Relaxed surfaces of NiTa3S6 (P6322)

Miller indices refer to the conventional cell with roughly a = 5.8 Å, c = 12.0 Å. A slab's termination, or an adsorbate's site, needn't be the most stable one. Unless it was free, the lattice is the bulk crystal's, which may come from another functional.

A (0001) slab (4 Ni, 24 S and 12 Ta atoms, net moment 0.5 μB), relaxed in r2SCAN:
40
Lattice="5.7676 0 0 0 9.9898 0 0 0 26.9202" pbc="T T F"
Ni 0.02 6.662 7.927
S 3.843 0.01 8.899
S 0.953 1.66 8.92
S 3.832 3.323 8.896
S 0.99 4.964 8.903
S 3.822 6.653 8.872
S 0.982 8.361 8.904
Ta 5.731 3.325 10.431
Ta 2.921 8.325 10.433
Ta 5.733 0.004 10.471
Ta 2.887 1.666 10.465
Ta 2.919 4.994 10.47
Ta 5.762 6.659 10.549
S 3.836 0.009 12.034
S 0.959 1.668 12.013
S 3.832 3.325 12.035
S 0.977 4.983 12.014
S 3.842 6.652 12.041
S 0.973 8.337 12.014
Ni 0.011 3.331 13.456
Ni 2.873 8.326 13.465
S 4.81 1.657 14.88
S 1.911 3.342 14.906
S 4.816 5.004 14.886
S 1.925 6.663 14.908
S 4.819 8.32 14.885
S 1.907 9.978 14.906
Ta 2.89 1.664 16.371
Ta 2.919 4.999 16.45
Ta 5.732 9.989 16.45
Ta 5.73 3.33 16.487
Ta 5.765 6.661 16.455
Ta 2.921 8.319 16.489
S 4.83 1.658 18.048
S 1.902 3.366 18.016
S 4.808 5.005 18.021
S 1.931 6.655 18.001
S 4.819 8.318 18.024
S 1.894 9.958 18.017
Ni 2.864 1.667 18.993

A (0001) slab (2 Ni, 12 S and 6 Ta atoms, net moment 0.2 μB), relaxed in r2SCAN with the first 10 atoms held:
20
Lattice="5.7676 0 0 -2.8838 4.9949 0 0 0 25.4743" pbc="T T F"
Ta 0 3.33 10.422
Ta 0 0 10.455
Ta 2.884 1.665 10.488
S 0.957 1.663 12.014
S -1.922 3.335 12.014
S 0.965 4.992 12.014
Ni 0 3.33 13.46
S -0.957 1.663 14.906
S 1.922 3.335 14.906
S -0.965 4.992 14.906
Ni 2.884 1.665 7.914
S 0.919 1.661 8.861
S -1.905 3.369 8.861
S 0.986 4.96 8.861
Ta 0 0 16.462
Ta 2.884 1.665 16.456
Ta 0 3.33 16.5
S 1.921 0.006 18.014
S 4.802 1.66 18.014
S 1.929 3.329 18.014
